Relaxed structures from a DFT study of an adlayer of CHC on Ni-terminated δ-Ni2Si(100) (axes b < a < c)

They can include metastable forms and reference structures, such as a clean host or a free molecule. Learned potentials proposed many of the starting structures, and made any amorphous part.

A slab (C12H6Ni48Si24), relaxed in rev-vdW-DF2 with the first 32 atoms held:
90
Lattice="10.2355 0 0 -0.551 10.2207 0 0 0 25" pbc="T T F"
Ni 0.311 1.679 6
Ni 7.85 4.234 6
Ni 5.154 6.789 6
Ni 2.457 9.344 6
Ni 4.737 0.949 6.646
Ni 2.041 3.504 6.646
Ni 9.58 6.059 6.646
Ni 6.883 8.614 6.646
Si 9.008 0.055 6.872
Si 6.311 2.61 6.872
Si 3.615 5.165 6.872
Si 0.918 7.72 6.872
Si 2.542 1.332 7.232
Si -0.155 3.887 7.232
Si 7.384 6.443 7.232
Si 4.687 8.998 7.232
Ni 8.507 2.226 7.459
Ni 5.81 4.782 7.459
Ni 3.114 7.337 7.459
Ni 0.417 9.892 7.459
Ni 6.777 0.401 8.104
Ni 4.081 2.956 8.104
Ni 1.384 5.511 8.104
Ni 8.923 8.067 8.104
Ni 0.762 2.154 8.508
Ni 8.3 4.709 8.508
Ni 5.604 7.264 8.508
Ni 2.907 9.819 8.508
Ni 9.268 0.329 9.154
Ni 6.571 2.884 9.154
Ni 3.874 5.439 9.154
Ni 1.178 7.994 9.154
Si 2.275 3.786 9.264
Si 5.006 1.192 9.381
Si 9.833 6.327 9.436
Si 7.126 8.881 9.434
Si 8.79 2.495 9.707
Si 6.08 5.068 9.71
Si 3.36 7.617 9.736
Si 0.671 10.133 9.723
Ni 2.822 1.629 9.863
Ni 0.094 4.152 10.019
Ni 7.647 6.727 9.962
Ni 4.925 9.248 10.061
Ni 7.254 0.783 10.575
Ni 4.534 3.475 10.558
Ni 1.748 6.032 10.582
Ni 9.396 8.553 10.692
Ni 0.523 1.726 10.943
Ni 7.911 4.342 11.007
Ni 2.557 9.602 11.006
Ni 5.215 6.75 11.052
Ni 2.111 3.621 11.502
Ni 4.814 1.193 11.735
Si 6.472 2.74 11.699
Ni 9.543 5.98 11.811
Ni 6.751 8.569 11.806
Ni 8.589 2.174 12.014
Si 3.619 5.221 11.987
Ni 3.076 7.382 12.082
Si 0.799 7.661 12.117
Si 8.401 10.129 12.087
Si 2.585 1.487 12.194
Si 7.287 6.353 12.21
Si -0.007 3.85 12.372
Si 4.601 9.174 12.397
Ni 0.537 10.018 12.448
Ni 5.764 4.725 12.471
C 10.147 1.279 12.839
C 2.09 8.925 12.854
Ni 6.743 0.464 13.128
Ni 1.438 5.519 13.115
Ni 8.768 7.968 13.147
Ni 3.884 3.094 13.17
C 5.618 1.926 13.449
C 9.892 2.458 13.575
C 3.266 8.736 13.621
C 5.757 3.241 13.824
C -0.001 6.551 13.802
C 7.482 9.127 13.858
C 2.801 4.155 14.208
H 9.553 2.484 14.619
C 9.435 7.047 14.691
H 3.293 8.371 14.654
C 6.726 9.751 14.704
H 6.242 3.566 14.754
C 2.021 4.872 14.903
H 9.189 7.075 15.746
H 6.457 9.809 15.753
H 1.623 5.17 15.861

A slab (C12H6Ni48Si24), relaxed in rev-vdW-DF2 with the first 32 atoms held:
90
Lattice="10.2355 0 0 -0.551 10.2207 0 0 0 25" pbc="T T F"
Ni 0.311 1.679 6
Ni 7.85 4.234 6
Ni 5.154 6.789 6
Ni 2.457 9.344 6
Ni 4.737 0.949 6.646
Ni 2.041 3.504 6.646
Ni 9.58 6.059 6.646
Ni 6.883 8.614 6.646
Si 9.008 0.055 6.872
Si 6.311 2.61 6.872
Si 3.615 5.165 6.872
Si 0.918 7.72 6.872
Si 2.542 1.332 7.232
Si -0.155 3.887 7.232
Si 7.384 6.443 7.232
Si 4.687 8.998 7.232
Ni 8.507 2.226 7.459
Ni 5.81 4.782 7.459
Ni 3.114 7.337 7.459
Ni 0.417 9.892 7.459
Ni 6.777 0.401 8.104
Ni 4.081 2.956 8.104
Ni 1.384 5.511 8.104
Ni 8.923 8.067 8.104
Ni 0.762 2.154 8.508
Ni 8.3 4.709 8.508
Ni 5.604 7.264 8.508
Ni 2.907 9.819 8.508
Ni 9.268 0.329 9.154
Ni 6.571 2.884 9.154
Ni 3.874 5.439 9.154
Ni 1.178 7.994 9.154
Si 2.278 3.778 9.28
Si 7.144 8.867 9.286
Si 5.01 1.235 9.38
Si 9.849 6.344 9.484
Si 8.747 2.501 9.742
Si 6.071 5.034 9.742
Si 0.663 10.132 9.746
Si 3.34 7.596 9.75
Ni 2.808 1.582 9.868
Ni 4.924 9.276 9.881
Ni 0.082 4.169 10.003
Ni 7.651 6.695 9.997
Ni 7.221 0.799 10.584
Ni 4.455 3.414 10.577
Ni 1.847 5.995 10.66
Ni 9.384 8.553 10.653
Ni 0.406 1.746 10.922
Ni 5.221 6.884 10.918
Ni 7.954 4.351 11.079
Ni 2.494 9.388 11.109
Ni 2.038 3.51 11.502
Ni 6.896 8.61 11.512
Ni 4.78 0.984 11.728
Si 6.342 2.639 11.785
Ni 9.606 6.082 11.878
Si 0.977 7.787 12.036
Si 2.536 1.321 12.114
Ni 8.474 2.168 12.131
Ni 5.74 4.735 12.134
Si 4.698 8.999 12.137
Si 3.485 5.037 12.231
Si 8.327 10.152 12.234
Si -0.101 3.888 12.339
Si 7.37 6.479 12.333
Ni 3.222 7.331 12.328
Ni 0.393 9.995 12.348
C 10.14 1.317 12.839
C 4.805 6.364 12.834
Ni 6.728 0.244 13.144
Ni 3.923 2.854 13.114
Ni 1.432 5.496 13.183
Ni 8.902 8.079 13.158
C 9.892 2.496 13.574
C 5.993 6.169 13.57
C 5.062 1.515 13.771
C -0.258 6.699 13.854
C 2.6 4.279 14.035
C 7.413 9.414 14.077
H 9.611 2.525 14.635
H 6.032 5.891 14.631
C 5.732 0.895 14.671
C 0.39 6.018 14.732
C 3.097 3.381 14.799
C 8.031 8.609 14.847
H 5.879 0.709 15.726
H 3.174 2.939 15.781
H 0.508 5.773 15.779
H 8.194 8.21 15.838

A slab (C12H6Ni48Si24), relaxed in rev-vdW-DF2 with the first 32 atoms held:
90
Lattice="10.2355 0 0 -0.551 10.2207 0 0 0 25" pbc="T T F"
Ni 0.311 1.679 6
Ni 7.85 4.234 6
Ni 5.154 6.789 6
Ni 2.457 9.344 6
Ni 4.737 0.949 6.646
Ni 2.041 3.504 6.646
Ni 9.58 6.059 6.646
Ni 6.883 8.614 6.646
Si 9.008 0.055 6.872
Si 6.311 2.61 6.872
Si 3.615 5.165 6.872
Si 0.918 7.72 6.872
Si 2.542 1.332 7.232
Si -0.155 3.887 7.232
Si 7.384 6.443 7.232
Si 4.687 8.998 7.232
Ni 8.507 2.226 7.459
Ni 5.81 4.782 7.459
Ni 3.114 7.337 7.459
Ni 0.417 9.892 7.459
Ni 6.777 0.401 8.104
Ni 4.081 2.956 8.104
Ni 1.384 5.511 8.104
Ni 8.923 8.067 8.104
Ni 0.762 2.154 8.508
Ni 8.3 4.709 8.508
Ni 5.604 7.264 8.508
Ni 2.907 9.819 8.508
Ni 9.268 0.329 9.154
Ni 6.571 2.884 9.154
Ni 3.874 5.439 9.154
Ni 1.178 7.994 9.154
Si 2.272 3.772 9.308
Si 7.115 8.882 9.308
Si 4.997 1.216 9.42
Si 9.84 6.327 9.421
Si 8.78 2.514 9.715
Si 6.111 5.05 9.692
Si 3.387 7.624 9.715
Si 0.717 10.16 9.692
Ni 2.83 1.62 9.943
Ni 7.672 6.73 9.943
Ni 0.077 4.162 10.032
Ni 4.92 9.273 10.032
Ni 7.199 0.855 10.559
Ni 4.524 3.508 10.617
Ni 1.806 5.965 10.559
Ni 9.366 8.619 10.617
Ni 0.479 1.655 10.967
Ni 5.321 6.766 10.967
Ni 7.961 4.467 11.133
Ni 2.568 9.577 11.134
Ni 2.025 3.535 11.559
Ni 6.867 8.646 11.559
Si 6.442 2.831 11.727
Si 1.049 7.942 11.727
Ni 4.82 1.163 11.842
Ni 9.662 6.274 11.842
Ni 8.548 2.233 12.016
Ni 3.154 7.343 12.016
Si 8.91 0 12.057
Si 3.517 5.11 12.057
Si 2.541 1.36 12.269
Si 7.383 6.47 12.269
Si -0.119 3.992 12.367
Si 4.724 9.103 12.367
Ni 5.735 4.856 12.6
Ni 0.341 9.967 12.6
C 10.14 1.396 12.86
C 4.747 6.506 12.86
Ni 6.786 0.439 13.149
Ni 1.393 5.55 13.149
Ni 3.831 3.054 13.217
Ni 8.673 8.164 13.217
C 5.652 1.929 13.458
C 0.258 7.039 13.459
C 9.843 2.567 13.573
C 4.449 7.677 13.573
C 5.728 3.232 13.868
C 0.334 8.342 13.869
C 2.732 4.128 14.237
C 7.574 9.239 14.237
H 9.527 2.599 14.624
H 4.134 7.709 14.624
H 6.203 3.575 14.797
H 0.809 8.686 14.797
C 1.934 4.861 14.907
C 6.776 9.971 14.907
H 6.938 0.029 15.876
H 1.545 5.138 15.876

A slab (C12H6Ni48Si24), relaxed in rev-vdW-DF2 with the first 32 atoms held:
90
Lattice="10.2355 0 0 -0.551 10.2207 0 0 0 25" pbc="T T F"
Ni 0.311 1.679 6
Ni 7.85 4.234 6
Ni 5.154 6.789 6
Ni 2.457 9.344 6
Ni 4.737 0.949 6.646
Ni 2.041 3.504 6.646
Ni 9.58 6.059 6.646
Ni 6.883 8.614 6.646
Si 9.008 0.055 6.872
Si 6.311 2.61 6.872
Si 3.615 5.165 6.872
Si 0.918 7.72 6.872
Si 2.542 1.332 7.232
Si -0.155 3.887 7.232
Si 7.384 6.443 7.232
Si 4.687 8.998 7.232
Ni 8.507 2.226 7.459
Ni 5.81 4.782 7.459
Ni 3.114 7.337 7.459
Ni 0.417 9.892 7.459
Ni 6.777 0.401 8.104
Ni 4.081 2.956 8.104
Ni 1.384 5.511 8.104
Ni 8.923 8.067 8.104
Ni 0.762 2.154 8.508
Ni 8.3 4.709 8.508
Ni 5.604 7.264 8.508
Ni 2.907 9.819 8.508
Ni 9.268 0.329 9.154
Ni 6.571 2.884 9.154
Ni 3.874 5.439 9.154
Ni 1.178 7.994 9.154
Si 2.276 3.778 9.279
Si 7.118 8.888 9.279
Si 5.021 1.221 9.441
Si 9.863 6.332 9.44
Si 8.744 2.494 9.741
Si 6.058 5.028 9.743
Si 3.351 7.604 9.742
Si 0.665 10.138 9.744
Ni 2.817 1.595 9.871
Ni 7.66 6.705 9.87
Ni 0.07 4.156 10.008
Ni 4.912 9.267 10.008
Ni 7.221 0.829 10.599
Ni 4.509 3.443 10.637
Ni 1.828 5.939 10.599
Ni 9.351 8.553 10.637
Ni 0.417 1.752 10.921
Ni 5.259 6.862 10.921
Ni 7.901 4.347 11.077
Ni 2.508 9.458 11.078
Ni 2.075 3.495 11.504
Ni 6.917 8.605 11.504
Ni 4.818 0.943 11.822
Ni 9.66 6.053 11.821
Si 6.332 2.693 11.908
Si 0.939 7.803 11.906
Si 2.571 1.32 12.129
Ni 8.488 2.19 12.125
Si 7.413 6.43 12.128
Ni 3.094 7.3 12.126
Si 3.507 5.03 12.237
Si 8.35 10.14 12.238
Si -0.061 3.858 12.338
Ni 5.79 4.882 12.324
Si 4.781 8.969 12.339
Ni 0.397 9.992 12.324
C 10.142 1.315 12.829
C 4.749 6.425 12.829
Ni 3.976 2.87 13.138
Ni 8.817 7.978 13.139
Ni 6.835 0.345 13.173
Ni 1.441 5.455 13.173
C 9.906 2.484 13.582
C 4.513 7.594 13.582
C 5.123 1.539 13.816
C -0.275 6.643 13.817
C 2.616 4.286 14.065
C 7.457 9.395 14.063
H 9.628 2.509 14.643
H 4.235 7.618 14.643
C 5.801 0.909 14.708
C 0.401 6.01 14.707
C 3.133 3.402 14.826
C 7.97 8.507 14.824
H 5.934 0.701 15.761
H 3.234 2.965 15.809
H 0.53 5.797 15.76
H 8.066 8.068 15.806

A slab (C14H7Ni48Si24), relaxed in rev-vdW-DF2 with the first 32 atoms held:
93
Lattice="10.2355 0 0 -0.551 10.2207 0 0 0 25" pbc="T T F"
Ni 0.311 1.679 6
Ni 7.85 4.234 6
Ni 5.154 6.789 6
Ni 2.457 9.344 6
Ni 4.737 0.949 6.646
Ni 2.041 3.504 6.646
Ni 9.58 6.059 6.646
Ni 6.883 8.614 6.646
Si 9.008 0.055 6.872
Si 6.311 2.61 6.872
Si 3.615 5.165 6.872
Si 0.918 7.72 6.872
Si 2.542 1.332 7.232
Si -0.155 3.887 7.232
Si 7.384 6.443 7.232
Si 4.687 8.998 7.232
Ni 8.507 2.226 7.459
Ni 5.81 4.782 7.459
Ni 3.114 7.337 7.459
Ni 0.417 9.892 7.459
Ni 6.777 0.401 8.104
Ni 4.081 2.956 8.104
Ni 1.384 5.511 8.104
Ni 8.923 8.067 8.104
Ni 0.762 2.154 8.508
Ni 8.3 4.709 8.508
Ni 5.604 7.264 8.508
Ni 2.907 9.819 8.508
Ni 9.268 0.329 9.154
Ni 6.571 2.884 9.154
Ni 3.874 5.439 9.154
Ni 1.178 7.994 9.154
Si 4.994 1.236 9.3
Si 7.151 8.871 9.265
Si 2.287 3.766 9.364
Si 9.841 6.329 9.478
Si 8.772 2.509 9.737
Si 6.066 5.053 9.742
Si 3.347 7.612 9.691
Si 0.661 10.142 9.739
Ni 4.944 9.278 9.847
Ni 2.813 1.577 9.975
Ni 0.108 4.177 10.049
Ni 7.642 6.702 9.995
Ni 7.221 0.821 10.574
Ni 4.502 3.433 10.576
Ni 1.889 6.058 10.716
Ni 9.396 8.532 10.66
Ni 0.469 1.763 10.943
Ni 5.123 6.918 10.956
Ni 2.542 9.397 10.999
Ni 7.919 4.338 11.05
Ni 6.89 8.601 11.489
Ni 4.845 1.018 11.562
Ni 2.107 3.485 11.637
Ni 9.563 6.005 11.91
Si 6.334 2.668 12.001
Ni 8.494 2.191 12.087
Ni 5.745 4.811 12.122
Si 0.879 7.677 12.072
Si 4.762 9.086 12.12
Si 3.503 5.152 12.162
Si 8.304 10.149 12.168
Si 2.73 1.348 12.333
Si 7.355 6.487 12.329
Ni 0.341 9.943 12.347
Si -0.06 3.849 12.382
Ni 3.23 7.519 12.561
C 10.121 1.313 12.769
C 4.796 6.422 12.882
C 2.037 9.005 12.916
Ni 6.755 0.349 13.126
Ni 4.152 2.996 13.119
Ni 1.436 5.497 13.209
Ni 8.862 8.055 13.161
C 9.887 2.443 13.585
C 5.997 6.213 13.592
C 1.864 10.218 13.62
C 5.338 1.809 13.922
C -0.305 6.68 13.881
C 7.453 9.469 14.027
C 2.617 4.327 14.054
H 9.568 2.418 14.634
H 2.194 0.079 14.692
C 5.942 1.044 14.749
H 6.049 5.932 14.652
C 0.364 6.003 14.748
C 3.251 3.496 14.789
C 8.027 8.666 14.834
H 6.123 0.759 15.776
H 3.418 3.108 15.784
H 0.482 5.763 15.797
H 8.158 8.29 15.838

A slab (C14H7Ni48Si24), relaxed in rev-vdW-DF2 with the first 32 atoms held:
93
Lattice="10.2355 0 0 -0.551 10.2207 0 0 0 25" pbc="T T F"
Ni 0.311 1.679 6
Ni 7.85 4.234 6
Ni 5.154 6.789 6
Ni 2.457 9.344 6
Ni 4.737 0.949 6.646
Ni 2.041 3.504 6.646
Ni 9.58 6.059 6.646
Ni 6.883 8.614 6.646
Si 9.008 0.055 6.872
Si 6.311 2.61 6.872
Si 3.615 5.165 6.872
Si 0.918 7.72 6.872
Si 2.542 1.332 7.232
Si -0.155 3.887 7.232
Si 7.384 6.443 7.232
Si 4.687 8.998 7.232
Ni 8.507 2.226 7.459
Ni 5.81 4.782 7.459
Ni 3.114 7.337 7.459
Ni 0.417 9.892 7.459
Ni 6.777 0.401 8.104
Ni 4.081 2.956 8.104
Ni 1.384 5.511 8.104
Ni 8.923 8.067 8.104
Ni 0.762 2.154 8.508
Ni 8.3 4.709 8.508
Ni 5.604 7.264 8.508
Ni 2.907 9.819 8.508
Ni 9.268 0.329 9.154
Ni 6.571 2.884 9.154
Ni 3.874 5.439 9.154
Ni 1.178 7.994 9.154
Si 9.837 6.324 9.235
Si 4.986 1.205 9.351
Si 2.305 3.787 9.418
Si 7.119 8.906 9.45
Si 8.768 2.461 9.725
Si 6.064 5.035 9.736
Si 3.38 7.611 9.729
Si 0.652 10.167 9.741
Ni 0.098 4.161 9.938
Ni 7.633 6.726 9.861
Ni 2.787 1.633 9.995
Ni 4.947 9.256 10.058
Ni 4.584 3.426 10.64
Ni 1.805 5.975 10.567
Ni 9.352 8.516 10.607
Ni 7.216 0.908 10.661
Ni 7.94 4.233 10.923
Ni 2.533 9.499 10.929
Ni 0.458 1.874 10.993
Ni 5.276 6.802 11.04
Ni 9.537 6.072 11.453
Ni 4.691 1.024 11.61
Ni 2.099 3.662 11.773
Ni 6.762 8.63 11.89
Si 8.405 10.152 11.927
Si 3.761 5.213 11.951
Si 7.384 6.464 12.13
Ni 3.107 7.325 12.08
Si 0.784 7.563 12.092
Si 6.257 2.5 12.221
Si -0.135 4.028 12.288
Ni 5.98 4.758 12.313
Ni 0.45 9.782 12.274
Si 2.55 1.518 12.381
Ni 8.586 2.109 12.363
Si 4.575 9.134 12.406
C 2.083 8.876 12.746
C -0.004 1.193 12.786
C 7.577 3.8 12.84
Ni 1.351 5.572 13.118
Ni 8.871 7.907 13.133
Ni 6.696 0.413 13.2
Ni 4.176 3.008 13.184
C 1.153 1.064 13.586
C 8.766 3.698 13.585
C 3.195 8.72 13.597
C 2.493 4.263 13.822
C 7.209 9.21 13.84
C 5.329 1.846 14.106
C -0.099 6.896 14.06
H 3.162 8.404 14.647
H 1.173 0.801 14.651
H 8.833 3.539 14.668
C 3.17 3.644 14.72
C 7.912 8.556 14.694
C 0.581 6.151 14.836
C 5.896 1.01 14.887
H 8.097 8.366 15.743
H 3.317 3.449 15.773
H 0.814 5.798 15.829
H 6.028 0.618 15.885

A slab (C14H7Ni48Si24), relaxed in rev-vdW-DF2 with the first 32 atoms held:
93
Lattice="10.2355 0 0 -0.551 10.2207 0 0 0 25" pbc="T T F"
Ni 0.311 1.679 6
Ni 7.85 4.234 6
Ni 5.154 6.789 6
Ni 2.457 9.344 6
Ni 4.737 0.949 6.646
Ni 2.041 3.504 6.646
Ni 9.58 6.059 6.646
Ni 6.883 8.614 6.646
Si 9.008 0.055 6.872
Si 6.311 2.61 6.872
Si 3.615 5.165 6.872
Si 0.918 7.72 6.872
Si 2.542 1.332 7.232
Si -0.155 3.887 7.232
Si 7.384 6.443 7.232
Si 4.687 8.998 7.232
Ni 8.507 2.226 7.459
Ni 5.81 4.782 7.459
Ni 3.114 7.337 7.459
Ni 0.417 9.892 7.459
Ni 6.777 0.401 8.104
Ni 4.081 2.956 8.104
Ni 1.384 5.511 8.104
Ni 8.923 8.067 8.104
Ni 0.762 2.154 8.508
Ni 8.3 4.709 8.508
Ni 5.604 7.264 8.508
Ni 2.907 9.819 8.508
Ni 9.268 0.329 9.154
Ni 6.571 2.884 9.154
Ni 3.874 5.439 9.154
Ni 1.178 7.994 9.154
Si 4.978 1.23 9.268
Si 7.157 8.885 9.3
Si 9.829 6.32 9.362
Si 2.296 3.778 9.48
Si 8.774 2.506 9.735
Si 6.046 5.04 9.736
Si 3.374 7.586 9.691
Si 0.675 10.163 9.743
Ni 4.956 9.267 9.846
Ni 2.788 1.604 10.008
Ni 0.118 4.165 10.041
Ni 7.617 6.724 9.976
Ni 7.185 0.856 10.563
Ni 9.383 8.509 10.583
Ni 4.522 3.46 10.666
Ni 1.903 6.04 10.709
Ni 7.919 4.394 10.944
Ni 5.196 6.875 10.995
Ni 2.587 9.323 10.959
Ni 0.403 1.758 11.052
Ni 4.737 0.943 11.493
Ni 9.566 6.11 11.635
Ni 6.965 8.706 11.561
Ni 1.997 3.474 11.908
Si 9.052 0.085 12.023
Ni 8.459 2.213 12.085
Si 6.186 2.467 12.136
Si 3.562 5.131 12.086
Si 4.785 9.062 12.12
Ni 0.446 9.843 12.122
Si 0.9 7.618 12.157
Si 2.611 1.31 12.346
Si 7.402 6.617 12.335
Si -0.204 3.958 12.371
Ni 5.865 4.723 12.352
Ni 3.28 7.463 12.558
C 7.497 3.792 12.774
C 4.833 6.364 12.918
C 2.098 8.971 12.881
Ni 6.748 0.357 13.098
Ni 8.994 8.111 13.14
Ni 4.115 2.889 13.18
Ni 1.372 5.528 13.184
C 8.642 3.609 13.581
C 6.053 6.261 13.62
C 1.834 10.157 13.598
C 2.419 4.127 13.883
C 7.504 9.508 13.897
C -0.096 6.909 14.018
C 5.322 1.757 14.059
H 8.634 3.285 14.629
C 3.081 3.423 14.733
H 6.146 6.052 14.693
C 8.157 8.806 14.747
H 1.543 10.192 14.656
C 5.936 0.931 14.808
C 0.478 6.105 14.827
H 6.137 0.543 15.795
H 3.206 3.174 15.78
H 0.591 5.735 15.836
H 8.34 8.559 15.784

A slab (C14H7Ni48Si24), relaxed in rev-vdW-DF2 with the first 32 atoms held:
93
Lattice="10.2355 0 0 -0.551 10.2207 0 0 0 25" pbc="T T F"
Ni 0.311 1.679 6
Ni 7.85 4.234 6
Ni 5.154 6.789 6
Ni 2.457 9.344 6
Ni 4.737 0.949 6.646
Ni 2.041 3.504 6.646
Ni 9.58 6.059 6.646
Ni 6.883 8.614 6.646
Si 9.008 0.055 6.872
Si 6.311 2.61 6.872
Si 3.615 5.165 6.872
Si 0.918 7.72 6.872
Si 2.542 1.332 7.232
Si -0.155 3.887 7.232
Si 7.384 6.443 7.232
Si 4.687 8.998 7.232
Ni 8.507 2.226 7.459
Ni 5.81 4.782 7.459
Ni 3.114 7.337 7.459
Ni 0.417 9.892 7.459
Ni 6.777 0.401 8.104
Ni 4.081 2.956 8.104
Ni 1.384 5.511 8.104
Ni 8.923 8.067 8.104
Ni 0.762 2.154 8.508
Ni 8.3 4.709 8.508
Ni 5.604 7.264 8.508
Ni 2.907 9.819 8.508
Ni 9.268 0.329 9.154
Ni 6.571 2.884 9.154
Ni 3.874 5.439 9.154
Ni 1.178 7.994 9.154
Si 7.133 8.888 9.226
Si 5.007 1.228 9.399
Si 2.281 3.768 9.35
Si 9.862 6.311 9.449
Si 8.767 2.504 9.732
Si 6.044 5.05 9.733
Si 3.333 7.61 9.727
Si 0.673 10.141 9.743
Ni 7.655 6.704 9.844
Ni 4.945 9.264 9.938
Ni 2.829 1.595 9.977
Ni 0.088 4.161 10.068
Ni 7.224 0.842 10.584
Ni 4.544 3.471 10.64
Ni 9.352 8.512 10.612
Ni 1.867 5.98 10.674
Ni 0.474 1.766 10.935
Ni 5.146 6.877 10.931
Ni 7.828 4.346 11.041
Ni 2.628 9.502 10.986
Ni 6.904 8.575 11.438
Ni 2.139 3.461 11.609
Ni 4.894 1.007 11.723
Ni 9.591 5.92 11.879
Si 6.341 2.748 12.037
Si 0.786 7.653 11.957
Ni 8.504 2.233 12.078
Si 7.383 6.432 12.094
Si 8.293 10.137 12.127
Si 3.499 5.122 12.226
Ni 5.761 4.949 12.342
Si 4.843 9.045 12.287
Ni 0.297 9.912 12.282
Si 2.729 1.336 12.361
Si 0.017 3.786 12.417
Ni 2.999 7.424 12.362
C 10.097 1.285 12.747
C 1.986 9.007 12.788
C 4.734 6.508 12.852
Ni 8.764 7.955 13.108
Ni 6.857 0.413 13.158
Ni 4.148 3.019 13.155
Ni 1.426 5.442 13.23
C 9.893 2.389 13.601
C 4.577 7.699 13.586
C 1.8 10.158 13.586
C -0.346 6.623 13.832
C 5.306 1.735 13.868
C 7.469 9.43 14.028
C 2.62 4.328 14.132
H 9.575 2.343 14.65
C 5.916 1.003 14.731
C 0.325 5.995 14.732
H 4.412 7.768 14.668
H 1.55 10.171 14.655
C 3.247 3.479 14.849
C 7.987 8.561 14.803
H 6.037 0.739 15.774
H 3.419 3.056 15.828
H 0.431 5.791 15.789
H 8.11 8.149 15.794

A slab (C16H8Ni48Si24), relaxed in rev-vdW-DF2 with the first 32 atoms held:
96
Lattice="10.2355 0 0 -0.551 10.2207 0 0 0 25" pbc="T T F"
Ni 0.311 1.679 6
Ni 7.85 4.234 6
Ni 5.154 6.789 6
Ni 2.457 9.344 6
Ni 4.737 0.949 6.646
Ni 2.041 3.504 6.646
Ni 9.58 6.059 6.646
Ni 6.883 8.614 6.646
Si 9.008 0.055 6.872
Si 6.311 2.61 6.872
Si 3.615 5.165 6.872
Si 0.918 7.72 6.872
Si 2.542 1.332 7.232
Si -0.155 3.887 7.232
Si 7.384 6.443 7.232
Si 4.687 8.998 7.232
Ni 8.507 2.226 7.459
Ni 5.81 4.782 7.459
Ni 3.114 7.337 7.459
Ni 0.417 9.892 7.459
Ni 6.777 0.401 8.104
Ni 4.081 2.956 8.104
Ni 1.384 5.511 8.104
Ni 8.923 8.067 8.104
Ni 0.762 2.154 8.508
Ni 8.3 4.709 8.508
Ni 5.604 7.264 8.508
Ni 2.907 9.819 8.508
Ni 9.268 0.329 9.154
Ni 6.571 2.884 9.154
Ni 3.874 5.439 9.154
Ni 1.178 7.994 9.154
Si 4.998 1.214 9.309
Si 2.301 3.769 9.309
Si 9.84 6.324 9.309
Si 7.143 8.88 9.309
Si 8.738 2.494 9.745
Si 6.041 5.049 9.745
Si 3.344 7.604 9.745
Si 0.647 10.159 9.745
Ni 2.815 1.596 9.949
Ni 0.119 4.151 9.95
Ni 7.658 6.706 9.949
Ni 4.961 9.262 9.95
Ni 7.256 0.877 10.672
Ni 4.559 3.431 10.671
Ni 1.863 5.987 10.671
Ni 9.402 8.542 10.671
Ni 0.381 1.817 10.933
Ni 7.92 4.372 10.932
Ni 5.224 6.927 10.932
Ni 2.526 9.482 10.932
Ni 4.836 0.899 11.557
Ni 2.14 3.455 11.557
Ni 9.678 6.01 11.558
Ni 6.983 8.566 11.557
Si 8.836 0.022 12.213
Si 6.14 2.577 12.212
Si 3.443 5.132 12.212
Si 0.747 7.687 12.212
Si 2.758 1.364 12.337
Ni 8.414 2.37 12.297
Si 0.063 3.919 12.337
Ni 5.717 4.924 12.296
Si 7.6 6.474 12.337
Ni 3.021 7.48 12.297
Si 4.906 9.029 12.337
Ni 0.324 10.035 12.297
C 10.102 1.404 12.773
C 7.405 3.959 12.772
C 4.709 6.514 12.772
C 2.012 9.069 12.772
Ni 6.776 0.489 13.234
Ni 4.079 3.044 13.232
Ni 1.383 5.599 13.234
Ni 8.922 8.154 13.233
C 9.964 2.545 13.587
C 7.265 5.1 13.587
C 4.57 7.655 13.587
C 1.873 10.21 13.587
C 5.308 1.879 14.088
C 2.612 4.435 14.09
C -0.086 6.989 14.088
C 7.454 9.546 14.09
H 2.201 0 14.661
H 9.742 2.556 14.661
H 7.041 5.11 14.66
H 4.347 7.665 14.661
C 5.857 1.044 14.881
C 3.164 3.6 14.881
C 0.464 6.153 14.881
C 8.007 8.711 14.881
H 5.98 0.655 15.882
H 3.29 3.211 15.881
H 0.587 5.765 15.881
H 8.132 8.322 15.882
